Relaxed point defects in Tl3InO6 (Ibca)

Each is one defect in a periodic cell, named by the atoms that it adds and removes. Nearby atoms may have rearranged, and its site needn't be the most stable one. Unless it was free, the lattice is the bulk crystal's, which may come from another functional.

O in place of one Tl atom (In8O49Tl23, charge -1), loosely relaxed in r2SCAN:
80
Lattice="10.4582 0 0 0 -10.5013 0 0 0 -10.5158" pbc="T T T"
Tl 7.798 -10.184 -10.47
Tl 2.647 -5.554 -10.471
Tl 7.858 -4.926 -10.509
Tl 2.585 -0.313 -10.509
Tl 10.451 -2.618 -10.151
Tl 5.225 -7.869 -10.124
O 3.579 -9.258 -9.312
O 9.37 -8.949 -9.289
O 1.071 -6.787 -9.286
O 6.87 -6.482 -9.306
O 1.615 -4.018 -9.284
O 6.33 -3.704 -9.274
O 4.112 -1.535 -9.275
O 8.83 -1.219 -9.286
O 6.404 -9.358 -8.874
O 4.039 -6.383 -8.873
O 9.28 -4.108 -8.909
O 1.164 -1.129 -8.908
In 4.858 -10.49 -7.897
In 5.587 -5.251 -7.895
Tl 2.599 -2.602 -7.887
Tl 7.846 -2.638 -7.886
In 10.099 -10.473 -7.838
Tl 2.524 -7.875 -7.848
Tl 7.922 -7.863 -7.842
In 0.343 -5.266 -7.836
O 1.301 -9.506 -6.961
O 9.14 -6.226 -6.956
O 4.05 -4.097 -6.934
O 6.391 -1.146 -6.935
O 8.726 -9.399 -6.574
O 1.706 -6.355 -6.563
O 4.143 -8.939 -6.535
O 6.298 -6.803 -6.531
O 6.831 -4.013 -6.476
O 1.095 -3.635 -6.511
O 9.354 -1.606 -6.513
O 3.609 -1.226 -6.479
Tl 5.22 -2.619 -5.648
Tl 2.547 -10.117 -5.33
Tl 7.895 -5.618 -5.325
Tl 2.635 -4.923 -5.299
Tl 7.806 -0.32 -5.3
Tl 5.221 -7.872 -4.938
Tl 10.453 -2.617 -4.912
O 0.067 -7.79 -4.703
O 6.77 -9.276 -4.02
O 3.675 -6.463 -4.02
O 8.886 -4.162 -4.016
O 4.116 -3.682 -4.018
O 6.327 -1.556 -4.017
O 1.56 -1.066 -4.012
O 0.851 -8.688 -3.889
O 9.632 -7.034 -3.861
O 3.937 -9.383 -3.654
O 6.515 -6.36 -3.65
O 1.223 -4.054 -3.612
O 9.222 -1.178 -3.612
Tl 7.821 -2.664 -2.654
Tl 2.627 -2.571 -2.654
Tl 7.781 -7.908 -2.587
Tl 2.671 -7.836 -2.581
In 4.901 -5.228 -2.647
In 10.186 -5.207 -2.582
In 0.262 -0.026 -2.584
In 5.545 -0.008 -2.648
O 6.434 -4.124 -1.651
O 9.206 -9.39 -1.62
O 1.243 -6.345 -1.614
O 4.013 -1.107 -1.649
O 1.587 -9.281 -1.279
O 6.273 -8.97 -1.25
O 4.18 -6.769 -1.251
O 8.853 -6.457 -1.28
O 9.359 -3.679 -1.264
O 1.087 -1.559 -1.264
O 3.626 -4.005 -1.23
O 6.82 -1.231 -1.229
Tl 10.45 -7.867 -0.361
Tl 5.223 -2.618 -0.341

O in place of one Tl atom (In8O49Tl23, charge +2, atomic moments summing to 0.8 μB), loosely relaxed in r2SCAN:
80
Lattice="10.4582 0 0 0 -10.5013 0 0 0 -10.5158" pbc="T T T"
Tl 7.794 -10.199 -10.513
Tl 2.664 -5.552 -10.512
Tl 5.23 -7.875 -10.128
Tl -0.001 -2.625 -10.139
O 3.538 -9.242 -9.27
O 9.34 -8.959 -9.32
O 1.115 -6.793 -9.318
O 6.92 -6.509 -9.271
O 1.637 -3.984 -9.328
O 6.346 -3.724 -9.29
O 4.111 -1.523 -9.29
O 8.82 -1.267 -9.33
O 6.381 -9.387 -8.895
O 4.078 -6.364 -8.893
O 9.276 -4.181 -8.855
O 1.18 -1.072 -8.859
Tl 7.866 -7.943 -7.865
Tl 2.593 -7.808 -7.867
In 0.456 -5.206 -7.915
In 5.604 -5.246 -7.907
Tl 2.642 -2.602 -7.909
Tl 7.817 -2.646 -7.907
In 4.857 -0.002 -7.906
In 10.004 -0.043 -7.917
O 1.232 -9.569 -6.927
O 9.219 -6.173 -6.933
O 4.057 -4.114 -6.927
O 6.405 -1.131 -6.924
O 8.825 -9.352 -6.564
O 1.646 -6.392 -6.568
O 4.084 -8.943 -6.508
O 6.373 -6.81 -6.507
O 6.827 -4.022 -6.493
O 1.15 -3.633 -6.521
O 9.312 -1.612 -6.521
O 3.631 -1.226 -6.494
Tl 5.23 -2.622 -5.633
Tl 2.638 -4.926 -5.296
Tl 7.824 -0.319 -5.295
Tl 2.689 -10.2 -5.249
Tl 7.764 -5.55 -5.247
Tl 0 -2.624 -4.95
Tl 5.227 -7.876 -4.929
O 0.006 -7.868 -4.808
O 6.807 -9.281 -4.031
O 0.799 -8.672 -4.045
O 9.66 -7.067 -4.049
O 3.65 -6.471 -4.031
O 8.916 -4.226 -4.013
O 4.116 -3.684 -4.018
O 6.339 -1.565 -4.018
O 1.54 -1.022 -4.012
O 3.986 -9.356 -3.619
O 6.469 -6.397 -3.616
O 1.227 -4.015 -3.623
O 9.229 -1.234 -3.622
In 4.891 -5.214 -2.642
In 10.218 -5.16 -2.553
Tl 7.821 -2.677 -2.649
Tl 2.636 -2.572 -2.649
In 0.24 -0.091 -2.552
In 5.564 -0.036 -2.644
Tl 7.735 -7.915 -2.549
Tl 2.724 -7.837 -2.546
O 9.214 -9.384 -1.657
O 1.246 -6.364 -1.655
O 6.459 -4.138 -1.663
O 3.999 -1.11 -1.661
O 1.58 -9.286 -1.362
O 8.877 -6.465 -1.365
O 6.258 -8.983 -1.25
O 4.2 -6.769 -1.248
O 3.646 -4.007 -1.227
O 9.362 -3.684 -1.231
O 1.097 -1.567 -1.232
O 6.813 -1.241 -1.227
Tl -0.001 -7.874 -0.384
Tl 5.229 -2.624 -0.344
Tl 7.866 -4.956 -0.009
Tl 2.592 -0.295 -0.01

O in place of one In atom (In7O49Tl24, charge +1, atomic moments summing to 1.8 μB), loosely relaxed in r2SCAN:
80
Lattice="10.4582 0 0 0 -10.5013 0 0 0 -10.5158" pbc="T T T"
Tl 2.602 -5.592 -10.513
Tl 2.656 -0.321 -10.491
Tl 5.151 -7.885 -10.191
Tl 0.039 -2.652 -10.197
O 3.525 -9.121 -9.476
O 3.943 -1.734 -9.416
O 9.245 -8.97 -9.275
O 1.081 -6.833 -9.251
O 6.808 -6.607 -9.313
O 1.615 -4.037 -9.276
O 6.367 -3.767 -9.264
O 8.812 -1.27 -9.308
O 4.02 -6.352 -8.891
O 9.282 -4.191 -8.928
O 1.129 -1.122 -8.881
O 6.41 -9.659 -8.64
Tl 2.622 -7.93 -7.9
Tl 7.925 -7.77 -7.857
In 0.384 -5.253 -7.892
In 5.548 -5.255 -7.893
Tl 7.924 -2.733 -7.923
Tl 2.619 -2.577 -7.882
O 5.627 -0.01 -7.902
In 10.056 0 -7.89
O 6.404 -0.85 -7.139
O 1.129 -9.378 -6.901
O 9.283 -6.312 -6.856
O 4.023 -4.16 -6.893
O 8.811 -9.235 -6.474
O 6.368 -6.74 -6.516
O 1.615 -6.466 -6.505
O 6.811 -3.902 -6.469
O 1.082 -3.672 -6.531
O 9.246 -1.533 -6.506
O 3.952 -8.778 -6.374
O 3.518 -1.395 -6.302
Tl 0.039 -7.851 -5.584
Tl 5.152 -2.626 -5.596
Tl 2.657 -10.184 -5.292
Tl 2.602 -4.914 -5.27
Tl 7.826 -5.553 -5.241
Tl 7.938 -0.242 -5.151
Tl 5.195 -7.834 -4.899
Tl 0.01 -2.608 -4.929
O 8.841 -4.026 -4.059
O 6.373 -1.511 -4.146
O 1.611 -1.195 -4.053
O 6.839 -9.25 -3.968
O 1.133 -8.948 -3.998
O 9.361 -6.799 -3.986
O 3.57 -6.452 -4.031
O 4.113 -3.708 -3.972
O 4.048 -9.361 -3.575
O 6.397 -6.376 -3.622
O 1.183 -4.111 -3.64
O 9.295 -1.142 -3.591
Tl 7.833 -2.662 -2.659
Tl 2.611 -7.882 -2.624
Tl 7.832 -7.843 -2.605
In 4.833 -5.254 -2.633
In 10.126 -5.252 -2.634
Tl 2.612 -2.621 -2.645
In 0.401 0 -2.634
In 5.572 -0.002 -2.634
O 9.298 -9.362 -1.671
O 4.047 -1.141 -1.692
O 1.182 -6.395 -1.627
O 6.4 -4.131 -1.646
O 4.113 -6.8 -1.296
O 9.366 -3.703 -1.28
O 1.134 -1.552 -1.266
O 6.837 -1.255 -1.297
O 1.616 -9.307 -1.212
O 8.841 -6.478 -1.206
O 3.57 -4.055 -1.238
O 6.377 -8.995 -1.125
Tl 5.195 -2.673 -0.369
Tl 0.009 -7.896 -0.336
Tl 7.938 -10.263 -0.115
Tl 7.827 -4.951 -0.023

O in place of one In atom (In7O49Tl24, charge -1), loosely relaxed in r2SCAN:
80
Lattice="10.4582 0 0 0 -10.5013 0 0 0 -10.5158" pbc="T T T"
Tl 2.607 -5.601 -10.504
Tl 2.659 -0.349 -10.492
Tl 5.176 -7.901 -10.161
Tl 0.047 -2.662 -10.194
O 3.428 -9.021 -9.614
O 3.945 -1.767 -9.426
O 9.31 -8.963 -9.262
O 6.819 -6.596 -9.317
O 1.605 -4.044 -9.282
O 6.365 -3.773 -9.271
O 8.853 -1.268 -9.338
O 1.067 -6.812 -9.249
O 4.032 -6.338 -8.881
O 9.268 -4.173 -8.917
O 1.157 -1.126 -8.867
O 6.547 -9.611 -8.665
O 5.73 -10.484 -7.873
Tl 2.632 -7.929 -7.9
In 0.372 -5.251 -7.89
In 5.561 -5.25 -7.89
Tl 7.895 -2.68 -7.937
Tl 2.632 -2.576 -7.88
In 10.087 -0.003 -7.892
Tl 7.9 -7.822 -7.847
O 6.555 -0.875 -7.118
O 1.159 -9.382 -6.917
O 9.265 -6.327 -6.864
O 4.03 -4.167 -6.896
O 6.363 -6.731 -6.509
O 1.6 -6.461 -6.495
O 6.817 -3.903 -6.464
O 1.07 -3.688 -6.529
O 9.307 -1.543 -6.523
O 8.855 -9.237 -6.447
O 3.95 -8.746 -6.367
O 3.466 -1.448 -6.211
Tl 0.046 -7.845 -5.586
Tl 5.17 -2.604 -5.618
Tl 2.654 -10.162 -5.291
Tl 2.603 -4.91 -5.273
Tl 7.826 -5.552 -5.244
Tl 7.894 -0.262 -5.206
Tl 5.182 -7.831 -4.894
Tl 0.02 -2.602 -4.932
O 8.84 -4.019 -4.062
O 6.354 -1.523 -4.113
O 6.83 -9.251 -3.985
O 1.103 -8.935 -4.003
O 9.345 -6.788 -3.981
O 3.56 -6.457 -4.02
O 4.121 -3.712 -3.984
O 1.565 -1.186 -4.034
O 4.043 -9.362 -3.559
O 6.396 -6.375 -3.615
O 1.177 -4.119 -3.633
O 9.25 -1.133 -3.607
Tl 7.827 -2.653 -2.658
Tl 2.608 -2.609 -2.662
Tl 2.616 -7.906 -2.596
Tl 7.829 -7.854 -2.606
In 4.818 -5.254 -2.633
In 10.12 -5.256 -2.63
In 0.36 -0.006 -2.638
In 5.573 -0.003 -2.635
O 9.251 -9.378 -1.661
O 6.396 -4.132 -1.651
O 4.043 -1.144 -1.715
O 1.181 -6.398 -1.628
O 4.127 -6.795 -1.282
O 9.347 -3.718 -1.283
O 1.099 -1.579 -1.268
O 6.83 -1.255 -1.282
O 1.561 -9.333 -1.24
O 6.359 -8.985 -1.152
O 8.843 -6.489 -1.201
O 3.559 -4.055 -1.247
Tl 5.183 -2.677 -0.375
Tl 0.028 -7.912 -0.333
Tl 7.896 -10.243 -0.062
Tl 7.828 -4.954 -0.021

O in place of one In atom (In7O49Tl24, charge +2, atomic moments summing to 2.7 μB), loosely relaxed in r2SCAN:
80
Lattice="10.4582 0 0 0 -10.5013 0 0 0 -10.5158" pbc="T T T"
Tl 2.607 -5.587 -10.513
Tl 2.626 -0.305 -10.478
Tl 5.155 -7.888 -10.187
Tl 0.037 -2.654 -10.207
O 3.519 -9.126 -9.448
O 3.936 -1.743 -9.43
O 9.258 -8.969 -9.275
O 6.807 -6.585 -9.295
O 1.614 -4.042 -9.27
O 6.345 -3.746 -9.288
O 8.821 -1.271 -9.306
O 1.094 -6.834 -9.248
O 4.024 -6.359 -8.894
O 9.273 -4.191 -8.937
O 1.13 -1.137 -8.88
O 6.41 -9.658 -8.638
In 10.062 -10.5 -7.887
Tl 2.617 -7.917 -7.892
Tl 7.924 -7.775 -7.862
In 0.368 -5.256 -7.894
In 5.546 -5.256 -7.894
Tl 7.928 -2.724 -7.921
Tl 2.608 -2.591 -7.883
O 5.648 -0.001 -7.892
O 6.405 -0.848 -7.142
O 1.128 -9.371 -6.901
O 9.276 -6.314 -6.852
O 4.023 -4.155 -6.894
O 8.812 -9.234 -6.478
O 6.355 -6.753 -6.501
O 1.614 -6.462 -6.512
O 6.81 -3.913 -6.496
O 1.09 -3.675 -6.535
O 9.26 -1.532 -6.504
O 3.945 -8.774 -6.358
O 3.515 -1.391 -6.331
Tl 0.035 -7.851 -5.579
Tl 5.157 -2.625 -5.602
Tl 2.632 -10.191 -5.303
Tl 2.606 -4.92 -5.27
Tl 7.823 -5.55 -5.241
Tl 7.94 -0.243 -5.158
Tl 5.201 -7.837 -4.894
Tl 0.005 -2.612 -4.928
O 8.835 -4.027 -4.063
O 6.375 -1.51 -4.15
O 1.618 -1.205 -4.052
O 6.839 -9.247 -3.967
O 1.136 -8.95 -3.998
O 9.356 -6.8 -3.987
O 3.568 -6.458 -4.029
O 4.109 -3.704 -3.975
O 1.18 -4.117 -3.651
O 4.057 -9.382 -3.577
O 6.392 -6.38 -3.621
O 9.301 -1.143 -3.594
Tl 7.839 -2.659 -2.668
In 0.4 -10.5 -2.636
Tl 2.602 -7.875 -2.628
Tl 7.836 -7.842 -2.601
In 4.831 -5.255 -2.635
In 10.125 -5.254 -2.637
Tl 2.604 -2.632 -2.642
In 5.599 -0.003 -2.629
O 9.303 -9.362 -1.671
O 4.064 -1.138 -1.666
O 1.177 -6.39 -1.615
O 6.392 -4.118 -1.645
O 4.107 -6.801 -1.292
O 9.363 -3.701 -1.284
O 1.147 -1.547 -1.264
O 6.843 -1.26 -1.294
O 1.624 -9.297 -1.219
O 8.838 -6.476 -1.209
O 3.572 -4.05 -1.235
O 6.379 -8.997 -1.116
Tl 5.205 -2.676 -0.368
Tl 0.005 -7.892 -0.338
Tl 7.944 -10.26 -0.108
Tl 7.828 -4.957 -0.027

Tl in place of one O atom (In8O47Tl25, charge +3), loosely relaxed in r2SCAN:
80
Lattice="10.4582 0 0 0 -10.5013 0 0 0 -10.5158" pbc="T T T"
Tl 2.683 -0.37 -10.513
Tl 10.437 -2.526 -10.2
Tl 5.28 -7.842 -10.111
O 3.692 -9.291 -9.375
O 1.59 -3.96 -9.393
O 9.415 -8.915 -9.293
O 6.899 -6.447 -9.318
O 6.288 -3.7 -9.303
O 4.143 -1.568 -9.284
O 8.871 -1.153 -9.293
O 1.159 -6.754 -9.181
O 9.207 -4.048 -8.997
O 6.492 -9.35 -8.857
O 4.029 -6.385 -8.848
O 1.222 -1.071 -8.849
In 0.263 -5.125 -8.102
Tl 2.652 -7.949 -8.019
Tl 7.822 -2.632 -7.992
In 4.876 -10.493 -7.949
In 10.157 -10.452 -7.858
Tl 7.95 -7.842 -7.896
In 5.622 -5.26 -7.903
Tl 2.619 -2.638 -7.928
O 6.337 -1.232 -7.039
O 1.194 -9.173 -6.871
O 9.433 -6.345 -6.931
O 4.014 -4.178 -6.93
O 4.126 -8.922 -6.573
O 1.133 -3.89 -6.563
O 9.389 -1.616 -6.577
O 6.442 -6.802 -6.53
O 6.861 -4.018 -6.514
O 3.592 -1.22 -6.512
O 8.806 -9.363 -6.415
Tl 0.751 -7.143 -5.662
Tl 5.182 -2.669 -5.673
Tl 7.676 -0.548 -5.471
Tl 2.628 -10.143 -5.299
Tl 7.926 -5.533 -5.313
Tl 2.669 -4.898 -5.253
Tl 5.285 -7.861 -4.98
Tl 0.056 -2.599 -4.969
Tl 9.279 -9 -4.241
O 3.606 -6.491 -4.094
O 8.912 -3.987 -4.071
O 6.319 -1.55 -4.074
O 7.004 -9.208 -4.033
O 1.066 -8.898 -4.016
O 9.422 -6.779 -4.049
O 4.142 -3.701 -4.041
O 1.653 -1.191 -4.046
O 4.113 -9.335 -3.682
O 6.416 -6.304 -3.678
O 1.229 -4.068 -3.652
O 9.312 -0.927 -3.711
In 5.64 -10.488 -2.677
Tl 2.687 -2.61 -2.666
Tl 7.898 -2.57 -2.688
Tl 2.718 -7.892 -2.573
In 4.878 -5.205 -2.65
In 10.171 -5.181 -2.614
In 0.501 -0.093 -2.507
Tl 7.532 -7.561 -2.319
O 9.294 -9.262 -1.799
O 6.454 -4.075 -1.718
O 4.085 -1.097 -1.691
O 1.239 -6.376 -1.625
O 4.21 -6.779 -1.266
O 9.377 -3.613 -1.314
O 6.905 -1.179 -1.281
O 1.667 -9.285 -1.2
O 6.301 -8.955 -1.235
O 8.916 -6.382 -1.191
O 3.656 -4.006 -1.247
O 1.202 -1.599 -1.236
Tl 0.055 -7.85 -0.37
Tl 5.264 -2.584 -0.4
Tl 7.8 -4.831 -0.065
Tl 7.881 -10.141 -0.022
Tl 2.674 -5.534 -0.01

Tl in place of one O atom (In8O47Tl25, charge +4, atomic moments summing to 0.8 μB), loosely relaxed in r2SCAN:
80
Lattice="10.4582 0 0 0 -10.5013 0 0 0 -10.5158" pbc="T T T"
Tl 10.45 -2.514 -10.2
Tl 5.274 -7.84 -10.11
O 3.715 -9.293 -9.387
O 1.606 -3.943 -9.397
O 9.426 -8.906 -9.267
O 6.898 -6.462 -9.316
O 6.304 -3.697 -9.297
O 4.152 -1.57 -9.293
O 8.893 -1.15 -9.278
O 1.182 -6.751 -9.189
O 9.214 -4.045 -9.004
O 4.04 -6.378 -8.861
O 6.511 -9.364 -8.849
O 1.243 -1.063 -8.838
In 0.291 -5.115 -8.135
Tl 2.686 -7.937 -8.034
Tl 7.837 -2.638 -7.987
In 4.899 -0.008 -7.958
Tl 7.943 -7.876 -7.888
In 5.636 -5.261 -7.907
Tl 2.646 -2.637 -7.938
In 10.178 -10.454 -7.848
O 6.37 -1.233 -7.043
O 1.247 -9.173 -6.9
O 9.469 -6.331 -6.946
O 4.037 -4.176 -6.938
O 4.143 -8.936 -6.583
O 9.429 -1.629 -6.57
O 6.481 -6.812 -6.523
O 1.158 -3.959 -6.549
O 6.869 -4.03 -6.516
O 3.614 -1.23 -6.52
O 8.88 -9.338 -6.353
Tl 0.565 -7.312 -5.706
Tl 5.198 -2.676 -5.674
Tl 7.714 -0.539 -5.479
Tl 2.651 -10.155 -5.302
Tl 7.912 -5.513 -5.295
Tl 2.654 -4.906 -5.269
Tl 5.277 -7.873 -4.998
Tl 0.062 -2.599 -4.955
O 3.532 -6.514 -4.177
Tl 9.181 -8.985 -4.077
O 1.028 -8.871 -4.05
O 9.421 -6.74 -4.075
O 8.898 -3.971 -4.063
O 6.339 -1.537 -4.092
O 6.96 -9.191 -3.996
O 4.133 -3.698 -4.046
O 1.66 -1.164 -4.05
O 4.096 -9.32 -3.686
O 6.357 -6.29 -3.696
O 1.22 -4.049 -3.658
O 9.317 -0.919 -3.691
In 5.62 -10.5 -2.684
In 4.854 -5.176 -2.657
Tl 2.692 -2.599 -2.674
Tl 7.902 -2.562 -2.667
Tl 2.696 -7.878 -2.589
In 10.163 -5.166 -2.618
In 0.501 -0.097 -2.502
Tl 7.407 -7.504 -2.252
O 9.294 -9.277 -1.739
O 6.453 -4.079 -1.713
O 4.089 -1.112 -1.697
O 1.214 -6.375 -1.623
O 4.207 -6.774 -1.306
O 9.391 -3.608 -1.309
O 6.902 -1.173 -1.286
O 1.667 -9.279 -1.222
O 6.272 -8.983 -1.21
O 8.89 -6.378 -1.222
O 3.646 -4.004 -1.247
O 1.222 -1.596 -1.231
Tl 0.044 -7.852 -0.37
Tl 5.27 -2.589 -0.397
Tl 7.804 -4.828 -0.058
Tl 7.88 -10.158 0
Tl 2.672 -5.532 -0.028
Tl 2.696 -0.357 -0.011

In in place of one O atom (In9O47Tl24, charge +3), loosely relaxed in r2SCAN:
80
Lattice="10.4582 0 0 0 -10.5013 0 0 0 -10.5158" pbc="T T T"
Tl 5.276 -7.817 -10.324
Tl 10.457 -2.629 -10.17
O 4.035 -1.705 -9.356
O 9.386 -8.972 -9.271
O 0.943 -6.723 -9.337
O 6.819 -6.452 -9.29
O 1.622 -4.044 -9.274
O 6.349 -3.643 -9.263
O 8.821 -1.229 -9.275
O 3.646 -9.332 -9.069
O 9.27 -4.135 -8.877
O 1.188 -1.12 -8.863
O 4.081 -6.589 -8.667
O 6.284 -9.243 -8.632
Tl 2.087 -8.02 -8.138
In 5.037 -0.433 -8.102
Tl 8.039 -7.767 -7.968
In 5.575 -5.121 -7.924
In 10.054 -0.059 -7.859
In 0.344 -5.196 -7.839
Tl 7.933 -2.717 -7.825
Tl 2.541 -2.588 -7.821
In 4.827 -8.161 -7.406
O 4.022 -4.049 -6.909
O 6.5 -1.253 -6.898
O 1.175 -9.468 -6.822
O 9.262 -6.327 -6.838
O 6.259 -6.866 -6.556
O 8.844 -9.257 -6.486
O 1.593 -6.534 -6.517
O 1.112 -3.694 -6.487
O 9.366 -1.576 -6.482
O 3.701 -1.059 -6.515
O 6.827 -4.102 -6.444
Tl 10.439 -7.878 -5.541
Tl 5.246 -2.645 -5.55
Tl 2.609 -4.95 -5.28
Tl 2.576 -10.236 -5.204
Tl 7.854 -5.564 -5.208
Tl 7.87 -0.322 -5.243
Tl 10.445 -2.649 -4.871
Tl 5.267 -7.842 -4.662
O 6.845 -9.288 -3.981
O 1.098 -8.98 -3.973
O 9.338 -6.802 -3.976
O 3.602 -6.471 -4.003
O 8.845 -4.021 -4.014
O 4.105 -3.704 -4.012
O 6.352 -1.544 -4.005
O 1.597 -1.263 -4.034
O 4.012 -9.409 -3.661
O 6.436 -6.362 -3.562
O 1.2 -4.157 -3.629
O 9.26 -1.127 -3.609
Tl 2.559 -7.878 -2.632
Tl 7.891 -7.899 -2.617
In 4.856 -5.209 -2.626
In 10.099 -5.231 -2.622
Tl 2.59 -2.652 -2.635
Tl 7.863 -2.611 -2.616
In 5.575 -0.053 -2.623
In 0.356 -0.044 -2.613
O 9.274 -9.41 -1.65
O 1.171 -6.388 -1.655
O 6.429 -4.133 -1.657
O 4.016 -1.129 -1.653
O 1.099 -1.574 -1.256
O 1.638 -9.278 -1.163
O 6.373 -9.01 -1.209
O 4.053 -6.768 -1.226
O 8.818 -6.474 -1.216
O 3.605 -4.035 -1.232
O 9.358 -3.695 -1.247
O 6.83 -1.237 -1.204
Tl 10.407 -7.887 -0.445
Tl 5.238 -2.673 -0.424
Tl 7.906 -10.225 -0.025
Tl 2.541 -5.534 -0.042
Tl 7.842 -4.894 -0.012
Tl 2.602 -0.362 -0.014

In in place of one O atom (In9O47Tl24, charge +5), loosely relaxed in r2SCAN:
80
Lattice="10.4582 0 0 0 -10.5013 0 0 0 -10.5158" pbc="T T T"
Tl 7.886 -10.149 -10.482
Tl 2.718 -0.311 -10.499
Tl 0.037 -2.532 -10.183
Tl 5.25 -7.844 -10.095
O 1.648 -3.969 -9.384
O 3.717 -9.251 -9.323
O 6.92 -6.451 -9.341
O 6.361 -3.661 -9.291
O 4.177 -1.532 -9.281
O 8.931 -1.159 -9.283
O 9.451 -8.905 -9.21
O 1.223 -6.763 -9.19
O 9.263 -4.051 -8.952
O 4.076 -6.352 -8.877
O 6.542 -9.35 -8.842
O 1.271 -1.067 -8.846
In 0.345 -5.125 -8.085
Tl 7.885 -2.609 -7.962
In 4.939 -0.011 -7.951
Tl 2.733 -7.852 -7.902
Tl 7.991 -7.855 -7.888
In 5.669 -5.217 -7.929
Tl 2.67 -2.616 -7.931
In 10.217 -10.454 -7.845
O 6.422 -1.2 -7.009
O 1.264 -9.175 -6.895
O 9.61 -6.387 -6.895
O 4.081 -4.135 -6.925
O 4.204 -8.985 -6.584
O 6.518 -6.789 -6.557
O 1.14 -3.819 -6.585
O 6.912 -4.019 -6.51
O 9.435 -1.547 -6.549
O 3.655 -1.234 -6.487
O 8.979 -9.202 -6.215
In 0.327 -7.652 -5.674
Tl 5.24 -2.674 -5.636
Tl 7.755 -0.466 -5.472
Tl 2.639 -10.165 -5.313
O 2.337 -6.949 -5.327
Tl 7.986 -5.518 -5.348
Tl 2.63 -4.865 -5.313
Tl 5.328 -7.918 -5.089
Tl 0.076 -2.592 -4.963
O 9.394 -6.804 -4.091
O 8.916 -3.983 -4.069
O 6.343 -1.518 -4.083
O 1.708 -1.217 -4.055
O 6.882 -9.191 -3.973
O 0.907 -8.991 -3.987
O 4.135 -3.839 -4.029
Tl 9.064 -9.018 -3.757
O 6.161 -6.271 -3.779
O 4.038 -9.172 -3.703
O 1.246 -4.071 -3.653
O 9.321 -0.938 -3.646
In 5.587 -10.462 -2.68
Tl 2.572 -7.839 -2.717
In 10.157 -5.195 -2.662
Tl 2.71 -2.641 -2.651
Tl 7.957 -2.523 -2.654
In 4.937 -5.05 -2.507
In 0.585 -0.153 -2.488
Tl 7.224 -7.312 -2.23
O 1.223 -6.398 -1.674
O 6.566 -4.054 -1.676
O 4.092 -1.081 -1.712
O 9.366 -9.422 -1.599
O 4.155 -6.744 -1.443
O 8.888 -6.437 -1.259
O 9.435 -3.64 -1.297
O 6.903 -1.128 -1.287
O 1.702 -9.275 -1.211
O 6.269 -8.922 -1.21
O 1.288 -1.633 -1.206
O 3.706 -3.937 -1.148
Tl 5.335 -2.51 -0.354
Tl 0.09 -7.897 -0.335
Tl 2.673 -5.542 -0.04
Tl 7.901 -4.825 -0.012

In in place of one O atom (In9O47Tl24, charge +4, atomic moments summing to 0.8 μB), loosely relaxed in r2SCAN:
80
Lattice="10.4582 0 0 0 -10.5013 0 0 0 -10.5158" pbc="T T T"
Tl 5.398 -7.671 -10.439
Tl 0.012 -2.637 -10.169
O 4.035 -1.677 -9.379
O 9.407 -9.007 -9.273
O 0.911 -6.706 -9.343
O 1.601 -4.053 -9.274
O 6.345 -3.648 -9.276
O 8.843 -1.248 -9.282
O 6.854 -6.454 -9.225
O 3.613 -9.336 -8.862
O 9.258 -4.133 -8.866
O 1.206 -1.131 -8.853
O 4.105 -6.511 -8.768
O 6.295 -9.25 -8.647
Tl 2.017 -8.025 -8.133
In 5.056 -0.44 -8.091
Tl 8.07 -7.814 -7.969
In 5.529 -5.083 -7.94
In 0.315 -5.196 -7.83
Tl 7.921 -2.734 -7.829
Tl 2.539 -2.591 -7.83
In 10.059 -0.094 -7.845
In 4.864 -8.092 -7.599
O 3.989 -4.013 -6.907
O 6.514 -1.296 -6.899
O 1.14 -9.491 -6.785
O 9.223 -6.339 -6.827
O 8.842 -9.274 -6.47
O 6.108 -6.928 -6.469
O 1.564 -6.546 -6.515
O 1.107 -3.702 -6.49
O 9.358 -1.605 -6.48
O 3.74 -1.039 -6.509
O 6.79 -4.167 -6.449
Tl 10.427 -7.899 -5.512
Tl 5.242 -2.655 -5.546
Tl 2.585 -4.957 -5.274
Tl 2.556 -10.271 -5.212
Tl 7.86 -5.551 -5.186
Tl 7.878 -0.336 -5.232
Tl 10.447 -2.655 -4.868
Tl 5.289 -7.824 -4.622
O 6.863 -9.289 -3.97
O 1.106 -9.001 -3.953
O 9.349 -6.787 -3.976
O 3.596 -6.48 -4.018
O 8.862 -4.013 -4
O 4.088 -3.706 -4.025
O 6.36 -1.552 -4.021
O 1.581 -1.279 -4.02
O 4.038 -9.403 -3.741
O 1.208 -4.166 -3.62
O 9.253 -1.121 -3.598
O 6.464 -6.324 -3.54
Tl 2.554 -7.881 -2.65
Tl 7.916 -7.9 -2.628
In 4.856 -5.18 -2.648
In 10.107 -5.222 -2.607
Tl 2.586 -2.647 -2.622
Tl 7.874 -2.618 -2.613
In 0.36 -0.06 -2.601
In 5.58 -0.061 -2.649
O 1.167 -6.397 -1.658
O 4.017 -1.099 -1.668
O 9.299 -9.407 -1.65
O 6.431 -4.128 -1.648
O 4.032 -6.738 -1.264
O 6.398 -9.027 -1.211
O 8.805 -6.482 -1.204
O 3.609 -4.018 -1.237
O 9.362 -3.707 -1.23
O 1.099 -1.561 -1.24
O 6.833 -1.232 -1.228
O 1.681 -9.261 -1.132
Tl 10.408 -7.886 -0.433
Tl 5.239 -2.654 -0.434
Tl 7.941 -10.258 -0.052
Tl 2.509 -5.511 -0.07
Tl 7.85 -4.888 -0.007
Tl 2.611 -0.353 -0.003
